Relaxed structures: Pnma ZrGe(110) on Pbam Bi2Al4O9(010)

3 cells of ZrGe(110) on 3 of Bi2Al4O9(010), with [1-11] along [101]; the film is strained by +1.8% and −1.8% in the plane and +0.2% along its normal. The learned potential PET-MAD placed the film on the substrate, for up to three pairs of terminations. DFT then relaxed up to 6 Å on each side of the interface, with the rest of the substrate held and the rest of the film rigid, and the same atoms of each slab alone.

The interface (60 Al, 30 Bi, 42 Ge, 135 O and 42 Zr atoms), relaxed in r2SCAN+rVV10:
309
Lattice="5.6766 7.6954 0 -11.3532 7.6954 0 0 0 48" pbc="T T F"
Bi -0.104 1.95 6.991
Bi -5.781 9.645 6.991
Bi -0.104 9.645 6.991
O -4.005 2.85 7.237
O 1.671 2.85 7.237
O -4.005 10.545 7.237
O -1.239 3.17 8.164
O -6.915 10.865 8.164
O -1.239 10.865 8.164
Al -2.858 2.616 8.522
Al -8.535 10.312 8.522
Al -2.858 10.312 8.522
O 0.07 0.734 8.748
O -5.607 8.429 8.748
O 0.07 8.429 8.748
O -8.466 8.524 8.81
O -2.789 8.524 8.81
O 2.887 8.524 8.81
Al -9.864 7.62 9.676
Al -7.089 7.638 9.684
Al -4.187 7.62 9.676
Al -1.412 7.638 9.684
Al 1.49 7.62 9.676
Al 4.265 7.638 9.684
O -3.326 3.442 9.992
O 2.351 3.442 9.992
O -3.326 11.138 9.992
O -8.489 6.432 10.053
O -2.812 6.432 10.053
O 2.864 6.432 10.053
O -5.65 6.534 10.137
O 0.027 6.534 10.137
O -5.65 14.229 10.137
Bi 0.128 2.687 10.879
Al -2.91 4.877 10.894
Al 2.767 4.877 10.894
Bi -5.549 10.382 10.879
Bi 0.128 10.382 10.879
Al -2.91 12.573 10.894
O -9.907 8.617 11.23
O -7.085 8.629 11.222
O -4.23 8.617 11.23
O -1.408 8.629 11.222
O 1.446 8.617 11.23
O 4.269 8.629 11.222
O -1.446 4.781 11.92
O -7.122 12.477 11.92
O -1.446 12.477 11.92
O -4.291 4.856 12.011
O 1.386 4.856 12.011
O -4.29 12.552 12.011
Bi -5.738 6.415 12.279
Bi -0.061 6.415 12.279
Al -8.485 8.847 12.306
Al -2.809 8.847 12.306
Al 2.868 8.847 12.306
Bi -5.738 14.111 12.279
O -2.846 2.782 12.932
O -8.523 10.477 12.932
O -2.846 10.477 12.932
O 0 2.746 13.066
O -5.677 10.442 13.066
O 0 10.442 13.066
Al -4.199 3.848 13.621
Al -1.477 3.848 13.621
Al 1.477 3.848 13.621
O -8.515 7.695 13.621
O -2.838 7.695 13.621
O 2.838 7.695 13.621
Al -7.154 11.543 13.621
Al -4.199 11.543 13.621
Al -1.477 11.543 13.621
O -5.677 4.949 14.175
O 0 4.949 14.175
O -5.677 12.645 14.175
O -2.838 4.905 14.326
O 2.838 4.905 14.326
O -2.838 12.601 14.326
Al -8.515 6.551 14.934
Al -2.838 6.551 14.934
Al 2.838 6.551 14.934
Bi 0 1.285 14.958
Bi -5.677 8.98 14.958
Bi 0 8.98 14.958
O -1.421 2.874 15.291
O 1.421 2.874 15.291
O -7.098 10.569 15.291
O -4.256 10.569 15.291
O -1.421 10.569 15.291
O 1.421 10.569 15.291
O -7.098 6.722 16.002
O -4.256 6.722 16.002
O -1.421 6.722 16.002
O 1.421 6.722 16.002
O 4.256 6.722 16.002
O -4.256 14.417 16.002
Bi -5.677 5.132 16.334
Bi 0 5.132 16.334
Bi -5.677 12.828 16.334
Al -2.838 2.703 16.358
Al -8.515 10.398 16.358
Al -2.838 10.398 16.358
O -8.515 8.753 16.966
O -2.838 8.753 16.966
O 2.838 8.753 16.966
O 0 1.102 17.117
O -5.677 8.797 17.117
O 0 8.797 17.117
O -2.838 3.848 17.672
O 2.838 3.848 17.672
Al -9.876 7.695 17.672
Al -7.154 7.695 17.672
Al -4.199 7.695 17.672
Al -1.477 7.695 17.672
Al 1.477 7.695 17.672
Al 4.199 7.695 17.672
O -2.838 11.543 17.672
O -5.677 6.594 18.226
O 0 6.594 18.226
O -5.677 14.289 18.226
O -8.515 6.638 18.377
O -2.838 6.638 18.377
O 2.838 6.638 18.377
Bi 0 2.563 19.009
Al -2.838 4.992 18.985
Al 2.838 4.992 18.985
Bi -5.677 10.259 19.009
Bi 0 10.259 19.009
Al -2.838 12.688 18.985
O -1.421 0.974 19.341
O -9.932 8.669 19.341
O -7.098 8.669 19.341
O -4.256 8.669 19.341
O -1.421 8.669 19.341
O 1.421 8.669 19.341
O -7.098 4.821 20.052
O -4.256 4.821 20.052
O -1.421 4.821 20.052
O 1.421 4.821 20.052
O -7.098 12.517 20.052
O -4.256 12.517 20.052
Bi -5.677 6.411 20.385
Bi 0 6.411 20.385
Al -8.515 8.84 20.409
Al -2.838 8.84 20.409
Al 2.838 8.84 20.409
Bi -5.677 14.106 20.385
O -2.838 2.79 21.017
O -8.515 10.486 21.017
O -2.838 10.486 21.017
O 0 2.746 21.168
O -5.677 10.442 21.168
O 0 10.442 21.168
Al -4.199 3.848 21.722
Al -1.477 3.848 21.722
Al 1.477 3.848 21.722
O -8.515 7.695 21.722
O -2.838 7.695 21.722
O 2.838 7.695 21.722
Al -7.154 11.543 21.722
Al -4.199 11.543 21.722
Al -1.477 11.543 21.722
O 0.011 4.945 22.298
O -5.69 4.952 22.31
O -5.676 12.631 22.318
O -2.835 4.902 22.419
O 2.837 4.895 22.41
O -2.841 12.595 22.411
Bi -0.02 1.282 23.032
Al -8.509 6.532 23.005
Al -2.836 6.543 23.008
Al 2.822 6.526 23.006
Bi 0.051 8.993 23.102
Bi -5.701 9.052 23.171
O 1.431 2.776 23.317
O -1.421 10.511 23.336
O -1.423 2.825 23.355
O -4.222 2.898 23.429
O -4.243 10.626 23.462
O -7.136 10.659 23.515
O 4.233 6.645 24.114
O -7.11 6.777 24.074
O -4.245 6.758 24.082
O -1.45 6.8 24.074
O 1.438 6.763 24.08
O -4.229 14.379 24.114
Bi -5.666 12.726 24.445
Al -2.787 2.769 24.487
Bi -5.71 5.118 24.507
Bi -0.008 5.113 24.538
Al -8.641 10.481 24.53
Al -2.761 10.453 24.481
O -0.001 1.08 25.224
O -8.52 8.886 25.325
O -5.68 8.884 25.309
O -2.85 8.889 25.306
O 0.006 8.889 25.275
O 2.854 8.864 25.266
O 2.175 4.125 25.537
O -2.442 11.851 25.472
O -2.545 4.101 25.583
Al 4.227 7.665 25.638
Al -9.902 7.678 25.66
Al -7.087 7.692 25.688
Al -4.267 7.684 25.662
Al -1.408 7.711 25.663
Al 1.404 7.691 25.679
O -0.006 6.684 26.313
O -5.694 6.696 26.35
O -8.499 6.775 26.53
O 2.848 6.799 26.539
O -5.664 14.45 26.483
O -2.846 6.841 26.588
Al -2.756 5.112 26.942
Al 2.631 5.074 26.915
Al -2.637 12.762 26.902
O -7.205 12.097 27.433
O -4.219 4.627 27.814
O -4.046 12.105 27.843
O -1.438 5.144 28.191
O 1.472 5.223 28.339
O -1.52 12.377 28.275
Bi -5.89 13.35 28.415
Bi 2.099 9.227 28.662
Ge -0.002 4.128 28.926
Bi -4.07 8.367 28.873
Ge -1.405 9.424 29.08
Zr -5.42 4.187 29.152
Ge -9.14 7.277 29.372
Zr -3.151 11.818 29.63
Zr -1.499 6.569 29.67
Zr 0.457 1.563 29.902
Zr 1.841 6.2 30.142
Zr -7.47 9.038 30.473
Ge 2.285 3.441 30.668
Ge -7.212 6.242 30.657
Ge 0.308 8.413 30.653
Ge 4.421 7.199 30.91
Ge -3.144 4.656 31.007
Ge -4.981 9.901 30.988
Zr -4.757 7.053 31.545
Zr 2.756 9.582 31.514
Zr -6.684 12.166 31.588
Zr -0.43 4.198 31.886
Zr -2.342 9.308 31.928
Zr -9.955 6.789 32.013
Ge -2.182 6.583 32.398
Ge -4.04 11.781 32.371
Ge -0.348 1.483 32.452
Ge 0.123 10.287 32.636
Ge 2.003 5.103 32.712
Ge -7.465 7.664 32.803
Zr 0.345 7.319 33.183
Zr -9.112 9.865 33.21
Zr -1.543 12.452 33.152
Zr -3.816 4.447 33.718
Zr 3.742 7.004 33.684
Zr -5.67 9.566 33.687
Ge -5.448 6.612 34.146
Ge 2.074 9.21 34.138
Ge -7.35 11.737 34.164
Ge -1.256 5.141 34.441
Ge -3.151 10.29 34.444
Ge -10.755 7.718 34.48
Zr -1.111 2.441 34.894
Zr -3.004 7.571 34.894
Zr -4.896 12.701 34.894
Zr 1.318 4.771 35.396
Zr -8.143 7.336 35.396
Zr -0.575 9.901 35.396
Ge 1.457 2.052 35.837
Ge -0.435 7.183 35.837
Ge -2.327 12.313 35.837
Ge -3.817 3.166 36.136
Ge 3.752 5.731 36.136
Ge -5.709 8.296 36.136
Zr -5.481 5.335 36.613
Zr 2.088 7.9 36.613
Zr -7.373 10.465 36.613
Zr -2.057 5.014 37.128
Zr 5.512 7.58 37.128
Zr -3.949 10.145 37.128
Ge -1.827 2.138 37.509
Ge -3.719 7.268 37.509
Ge -5.611 12.398 37.509
Ge 0.491 5.714 37.86
Ge -8.97 8.279 37.86
Ge -1.401 10.844 37.86
Zr 0.634 3.017 38.302
Zr -1.258 8.147 38.302
Zr -3.15 13.277 38.302
Zr 3.063 5.283 38.713
Zr -6.398 7.848 38.713
Zr 1.171 10.414 38.713
Ge -6.237 5.079 39.422
Ge 1.331 7.644 39.422
Ge -8.13 10.209 39.422
Zr -3.68 5.914 39.822
Zr 3.889 8.479 39.822
Zr -5.572 11.044 39.822
Ge -2.226 3.599 39.915
Ge -4.118 8.729 39.915
Ge -6.01 13.859 39.915
Zr -0.472 5.625 40.377
Zr -9.933 8.19 40.377
Zr -2.364 10.755 40.377
Ge -0.09 2.856 41.015
Ge -1.982 7.986 41.015
Ge -3.875 13.116 41.015

The strained slab of Pnma ZrGe(110) alone (42 Ge and 42 Zr atoms), relaxed in r2SCAN+rVV10:
84
Lattice="5.6766 7.6954 0 -11.3532 7.6954 0 0 0 25.6" pbc="T T F"
Ge 0.278 4.295 6.948
Ge -9.182 6.861 6.947
Ge -1.614 9.426 6.948
Zr 0.625 1.476 7.574
Zr -1.267 6.606 7.574
Zr -3.159 11.736 7.574
Ge 2.384 3.516 8.034
Ge -7.077 6.081 8.034
Ge 0.492 8.646 8.035
Zr 1.949 6.346 8.099
Zr -7.512 8.911 8.099
Zr 0.057 11.476 8.099
Ge -3.073 4.582 8.534
Ge 4.496 7.147 8.534
Ge -4.965 9.712 8.534
Zr -4.78 6.949 9.214
Zr 2.789 9.514 9.215
Zr -6.673 12.079 9.214
Zr -0.471 4.109 9.636
Zr -2.363 9.239 9.636
Zr -4.255 14.37 9.635
Ge -0.319 1.409 10.079
Ge -2.212 6.539 10.078
Ge -4.104 11.67 10.078
Ge 2.004 4.988 10.416
Ge -7.457 7.553 10.416
Ge 0.112 10.118 10.416
Zr 0.342 7.235 10.809
Zr -9.119 9.8 10.809
Zr -1.55 12.365 10.809
Zr -3.834 4.38 11.331
Zr 3.735 6.945 11.331
Zr -5.726 9.511 11.331
Ge -5.49 6.557 11.808
Ge 2.079 9.122 11.809
Ge -7.382 11.687 11.808
Ge -1.301 5.095 12.113
Ge -10.762 7.66 12.113
Ge -3.193 10.225 12.113
Zr -1.138 2.384 12.546
Zr -3.03 7.514 12.546
Zr -4.922 12.644 12.546
Zr 1.291 4.714 13.048
Zr -8.17 7.279 13.048
Zr -0.601 9.844 13.048
Ge 1.431 1.995 13.489
Ge -0.461 7.125 13.489
Ge -2.353 12.256 13.489
Ge -3.844 3.108 13.788
Ge 3.725 5.674 13.788
Ge -5.736 8.239 13.788
Zr -5.507 5.278 14.265
Zr 2.062 7.843 14.265
Zr -7.399 10.408 14.265
Zr -2.084 4.957 14.78
Zr 5.485 7.523 14.78
Zr -3.976 10.088 14.78
Ge -1.853 2.081 15.162
Ge -3.745 7.211 15.162
Ge -5.637 12.341 15.162
Ge 0.464 5.657 15.512
Ge -8.997 8.222 15.512
Ge -1.428 10.787 15.512
Zr 0.608 2.96 15.954
Zr -1.284 8.09 15.954
Zr -3.176 13.22 15.954
Zr 3.037 5.226 16.365
Zr -6.424 7.792 16.365
Zr 1.144 10.357 16.365
Ge -6.264 5.022 17.075
Ge 1.305 7.587 17.075
Ge -8.156 10.152 17.075
Zr -3.706 5.857 17.474
Zr 3.863 8.422 17.474
Zr -5.598 10.988 17.474
Ge -2.252 3.542 17.567
Ge -4.144 8.672 17.567
Ge -6.037 13.802 17.567
Zr -0.498 5.568 18.03
Zr -9.959 8.133 18.03
Zr -2.39 10.698 18.03
Ge -0.116 2.799 18.667
Ge -2.009 7.929 18.667
Ge -3.901 13.059 18.667

The interface (60 Al, 30 Bi, 42 Ge, 135 O and 42 Zr atoms), relaxed in r2SCAN+rVV10:
309
Lattice="5.6766 7.6954 0 -11.3532 7.6954 0 0 0 48" pbc="T T F"
Bi -0.104 1.95 7.013
Bi -5.781 9.645 7.013
Bi -0.104 9.645 7.013
O -4.005 2.85 7.26
O 1.671 2.85 7.26
O -4.005 10.545 7.26
O -1.239 3.17 8.187
O -6.915 10.865 8.187
O -1.239 10.865 8.187
Al -2.858 2.616 8.545
Al -8.535 10.312 8.545
Al -2.858 10.312 8.545
O 0.07 0.734 8.77
O -5.607 8.429 8.77
O 0.07 8.429 8.77
O -8.466 8.524 8.833
O -2.789 8.524 8.833
O 2.887 8.524 8.833
Al -9.864 7.62 9.699
Al -7.089 7.638 9.707
Al -4.187 7.62 9.699
Al -1.412 7.638 9.707
Al 1.49 7.62 9.699
Al 4.265 7.638 9.707
O -3.326 3.442 10.015
O 2.351 3.442 10.015
O -3.326 11.138 10.015
O -8.489 6.432 10.076
O -2.812 6.432 10.076
O 2.864 6.432 10.076
O -5.65 6.534 10.16
O 0.027 6.534 10.16
O -5.65 14.229 10.16
Bi 0.128 2.687 10.902
Al -2.91 4.877 10.916
Al 2.767 4.877 10.916
Bi -5.549 10.382 10.902
Bi 0.128 10.382 10.902
Al -2.91 12.573 10.916
O -7.085 8.629 11.245
O -1.408 8.629 11.245
O 4.269 8.629 11.245
O -9.907 8.617 11.253
O -4.23 8.617 11.253
O 1.446 8.617 11.253
O -1.446 4.781 11.943
O -7.122 12.477 11.943
O -1.446 12.477 11.943
O -4.291 4.856 12.034
O 1.386 4.856 12.034
O -4.29 12.552 12.034
Bi -5.738 6.415 12.302
Bi -0.061 6.415 12.302
Al -8.485 8.847 12.328
Al -2.809 8.847 12.328
Al 2.868 8.847 12.328
Bi -5.738 14.111 12.302
O -2.846 2.782 12.955
O -8.523 10.477 12.955
O -2.846 10.477 12.955
O 0 2.746 13.089
O -5.677 10.442 13.089
O 0 10.442 13.089
Al -4.199 3.848 13.643
Al -1.477 3.848 13.643
Al 1.477 3.848 13.643
O -8.515 7.695 13.643
O -2.838 7.695 13.643
O 2.838 7.695 13.643
Al -7.154 11.543 13.643
Al -4.199 11.543 13.643
Al -1.477 11.543 13.643
O -5.677 4.949 14.198
O 0 4.949 14.198
O -5.677 12.645 14.198
O -2.838 4.905 14.349
O 2.838 4.905 14.349
O -2.838 12.601 14.349
Bi 0 1.285 14.981
Al -8.515 6.551 14.957
Al -2.838 6.551 14.957
Al 2.838 6.551 14.957
Bi -5.677 8.98 14.981
Bi 0 8.98 14.981
O -1.421 2.874 15.313
O 1.421 2.874 15.313
O -7.098 10.569 15.313
O -4.256 10.569 15.313
O -1.421 10.569 15.313
O 1.421 10.569 15.313
O -7.098 6.722 16.024
O -4.256 6.722 16.024
O -1.421 6.722 16.024
O 1.421 6.722 16.024
O 4.256 6.722 16.024
O -4.256 14.417 16.024
Al -2.838 2.703 16.381
Bi -5.677 5.132 16.357
Bi 0 5.132 16.357
Al -8.515 10.398 16.381
Al -2.838 10.398 16.381
Bi -5.677 12.828 16.357
O -8.515 8.753 16.988
O -2.838 8.753 16.988
O 2.838 8.753 16.988
O 0 1.102 17.14
O -5.677 8.797 17.14
O 0 8.797 17.14
O -2.838 3.848 17.694
O 2.838 3.848 17.694
Al -9.876 7.695 17.694
Al -7.154 7.695 17.694
Al -4.199 7.695 17.694
Al -1.477 7.695 17.694
Al 1.477 7.695 17.694
Al 4.199 7.695 17.694
O -2.838 11.543 17.694
O -5.677 6.594 18.249
O 0 6.594 18.249
O -5.677 14.289 18.249
O -8.515 6.638 18.4
O -2.838 6.638 18.4
O 2.838 6.638 18.4
Bi 0 2.563 19.032
Al -2.838 4.992 19.008
Al 2.838 4.992 19.008
Bi -5.677 10.259 19.032
Bi 0 10.259 19.032
Al -2.838 12.688 19.008
O -1.421 0.974 19.364
O -9.932 8.669 19.364
O -7.098 8.669 19.364
O -4.256 8.669 19.364
O -1.421 8.669 19.364
O 1.421 8.669 19.364
O -7.098 4.821 20.075
O -4.256 4.821 20.075
O -1.421 4.821 20.075
O 1.421 4.821 20.075
O -7.098 12.517 20.075
O -4.256 12.517 20.075
Bi -5.677 6.411 20.408
Bi 0 6.411 20.408
Al -8.515 8.84 20.432
Al -2.838 8.84 20.432
Al 2.838 8.84 20.432
Bi -5.677 14.106 20.408
O -2.838 2.79 21.039
O -8.515 10.486 21.039
O -2.838 10.486 21.039
O 0 2.746 21.191
O -5.677 10.442 21.191
O 0 10.442 21.191
Al -4.199 3.848 21.745
Al -1.477 3.848 21.745
Al 1.477 3.848 21.745
O -8.515 7.695 21.745
O -2.838 7.695 21.745
O 2.838 7.695 21.745
Al -7.154 11.543 21.745
Al -4.199 11.543 21.745
Al -1.477 11.543 21.745
O -5.672 4.939 22.349
O -0.004 4.944 22.343
O -5.679 12.634 22.328
O -2.836 4.917 22.428
O 2.835 4.9 22.432
O -2.835 12.593 22.422
Al -8.548 6.527 23.033
Al -2.835 6.542 23.05
Al 2.848 6.531 23.036
Bi -5.695 8.946 23.004
Bi 0.049 9.041 23.142
Bi 0.003 1.306 23.188
O -7.111 10.473 23.321
O -4.261 10.46 23.292
O -1.405 10.601 23.44
O -4.223 2.94 23.507
O -1.421 2.938 23.493
O 1.427 2.937 23.495
O -7.125 6.698 24.121
O -1.432 6.736 24.146
O 1.438 6.703 24.141
O -9.944 6.802 24.079
O 4.233 6.778 24.1
O -4.224 6.686 24.182
Al -2.91 10.481 24.406
Bi -0.009 5.041 24.482
Bi -5.711 5.069 24.49
Al -8.433 10.466 24.493
Al -2.804 2.826 24.641
Bi -5.691 12.744 24.567
O -5.682 8.829 25.175
O -2.84 8.928 25.246
O -0.023 1.149 25.319
O -8.528 8.89 25.314
O 0.022 8.857 25.279
O -3.227 11.938 25.26
O 2.828 8.884 25.352
O -8.011 11.851 25.454
Al -7.147 7.729 25.644
Al -9.939 7.668 25.687
Al 1.458 7.687 25.685
Al 4.236 7.652 25.704
Al -4.24 7.761 25.682
Al -1.441 7.77 25.678
O -2.709 4.125 25.831
O -5.703 14.339 26.35
O -0.027 6.822 26.502
O -5.721 6.916 26.53
O -8.525 6.767 26.555
O 2.823 6.753 26.601
O -2.802 6.944 26.613
Al -2.994 12.666 26.796
Al 2.97 4.958 26.942
Al -2.771 5.245 27.155
O 1.333 4.478 27.398
O -1.395 12.201 27.351
O -4.31 12.103 27.826
O -4.196 5.394 28.225
O -7.237 12.254 28.239
Bi -6.287 6.027 28.447
Bi 0.371 0.545 28.471
Bi 0.479 6.007 28.457
O -1.633 5.289 28.621
Zr -5.599 11.902 29.18
Zr -3.417 6.449 29.829
Zr -1.908 1.575 30.143
Ge -5.395 8.983 30.131
Ge 3.878 6.443 30.274
Ge -3.855 3.558 30.374
Ge 0.651 2.303 30.626
Ge -3.072 12.537 30.624
Ge -1.177 7.555 30.71
Zr -1.154 4.64 31.044
Zr -10.523 7.16 31.164
Zr -2.893 9.812 31.203
Zr -8.066 9.531 31.584
Ge 1.614 4.301 31.721
Zr -6.187 4.443 31.698
Zr 1.384 6.997 31.652
Ge -7.864 6.808 31.848
Ge -0.2 9.469 31.826
Ge -5.579 10.53 32.15
Ge -3.69 5.321 32.312
Ge 3.88 7.843 32.404
Zr -5.37 7.548 32.725
Zr -7.275 12.631 32.758
Zr -3.42 2.354 32.868
Zr -0.069 2.082 33.313
Zr -1.977 7.241 33.347
Zr -3.832 12.332 33.337
Ge -1.702 4.307 33.718
Ge -3.63 9.42 33.744
Ge -5.485 14.517 33.747
Ge -8.894 10.508 34.036
Ge -7.003 5.397 34.098
Ge 0.55 7.934 34.093
Zr 0.764 5.186 34.459
Zr -8.707 7.776 34.49
Zr -1.142 10.337 34.482
Zr -6.291 10.101 34.942
Zr -4.392 4.966 34.987
Zr 3.159 7.513 35.019
Ge 3.331 4.811 35.442
Ge -6.13 7.376 35.442
Ge 1.439 9.941 35.442
Ge -0.067 0.785 35.78
Ge -1.959 5.915 35.78
Ge -3.852 11.046 35.78
Zr -1.702 2.973 36.172
Zr -3.595 8.104 36.172
Zr -5.487 13.234 36.172
Zr 1.69 2.635 36.734
Zr -0.202 7.766 36.734
Zr -2.095 12.896 36.734
Ge 0.038 4.869 37.153
Ge -9.423 7.434 37.153
Ge -1.854 9.999 37.153
Ge -5.24 5.894 37.433
Ge 2.329 8.459 37.433
Ge -7.132 11.024 37.433
Zr 2.478 5.768 37.915
Zr -6.983 8.333 37.915
Zr 0.586 10.899 37.915
Zr -2.649 5.537 38.403
Zr 4.92 8.102 38.403
Zr -4.541 10.667 38.403
Ge -2.481 2.791 38.778
Ge -4.373 7.922 38.778
Ge -6.265 13.052 38.778
Ge -0.265 6.402 39.464
Ge -9.726 8.967 39.464
Ge -2.157 11.532 39.464
Zr 0.041 3.536 39.564
Zr -1.851 8.666 39.564
Zr -3.743 13.797 39.564
Zr -6.041 5.811 40.02
Zr 1.528 8.377 40.02
Zr -7.933 10.942 40.02
Ge 1.776 5.442 40.717
Ge -7.685 8.007 40.717
Ge -0.116 10.572 40.717
Ge -1.686 1.659 40.972
Zr -3.377 3.958 41.007
Zr 4.192 6.523 41.007
Ge -3.578 6.789 40.972
Zr -5.269 9.088 41.007
Ge -5.47 11.919 40.972

The strained slab of Pnma ZrGe(110) alone (42 Ge and 42 Zr atoms), relaxed in r2SCAN+rVV10:
84
Lattice="5.6766 7.6954 0 -11.3532 7.6954 0 0 0 24" pbc="T T F"
Zr -1.824 1.62 6.582
Ge -3.58 3.9 6.614
Ge 3.989 6.465 6.614
Zr -3.716 6.75 6.583
Ge -5.472 9.03 6.614
Zr -5.608 11.88 6.582
Ge 0.732 2.23 6.922
Ge -1.16 7.36 6.922
Ge -3.052 12.49 6.922
Zr -1.038 4.658 7.594
Zr -10.499 7.223 7.594
Zr -2.93 9.788 7.594
Zr -6.144 4.412 8.037
Zr 1.424 6.978 8.037
Zr -8.037 9.543 8.037
Ge 1.635 4.247 8.171
Ge -7.826 6.813 8.171
Ge -0.257 9.378 8.171
Ge -3.679 5.274 8.798
Ge 3.89 7.839 8.798
Ge -5.571 10.404 8.798
Zr -3.458 2.374 9.168
Zr -5.351 7.504 9.168
Zr -7.243 12.635 9.168
Zr -0.056 2.094 9.704
Zr -1.948 7.225 9.704
Zr -3.84 12.355 9.704
Ge -1.704 4.285 10.164
Ge -3.597 9.416 10.164
Ge -5.489 14.546 10.164
Ge -7.004 5.376 10.465
Ge 0.565 7.941 10.465
Ge -8.896 10.506 10.465
Zr 0.764 5.202 10.881
Zr -8.697 7.767 10.881
Zr -1.129 10.332 10.881
Zr -4.406 4.963 11.405
Zr 3.163 7.528 11.405
Zr -6.298 10.094 11.405
Ge 3.331 4.817 11.842
Ge -6.13 7.382 11.842
Ge 1.439 9.947 11.842
Ge -0.067 0.791 12.18
Ge -1.959 5.921 12.18
Ge -3.852 11.052 12.18
Zr -1.702 2.979 12.572
Zr -3.595 8.11 12.572
Zr -5.487 13.24 12.572
Zr 1.69 2.641 13.134
Zr -0.202 7.772 13.134
Zr -2.095 12.902 13.134
Ge 0.038 4.875 13.554
Ge -9.423 7.44 13.554
Ge -1.854 10.005 13.554
Ge -5.24 5.9 13.834
Ge 2.329 8.465 13.834
Ge -7.132 11.03 13.834
Zr 2.478 5.774 14.315
Zr -6.983 8.339 14.315
Zr 0.586 10.904 14.315
Zr -2.649 5.543 14.803
Zr 4.92 8.108 14.803
Zr -4.541 10.673 14.803
Ge -2.481 2.797 15.178
Ge -4.373 7.928 15.178
Ge -6.265 13.058 15.178
Ge -0.265 6.407 15.864
Ge -9.726 8.973 15.864
Ge -2.157 11.538 15.864
Zr 0.041 3.542 15.965
Zr -1.851 8.672 15.965
Zr -3.743 13.803 15.965
Zr -6.041 5.817 16.42
Zr 1.528 8.383 16.42
Zr -7.933 10.948 16.42
Ge 1.776 5.448 17.117
Ge -7.685 8.013 17.117
Ge -0.116 10.578 17.117
Ge -1.686 1.665 17.372
Zr -3.377 3.964 17.407
Zr 4.192 6.529 17.407
Ge -3.578 6.795 17.372
Zr -5.269 9.094 17.407
Ge -5.47 11.925 17.372
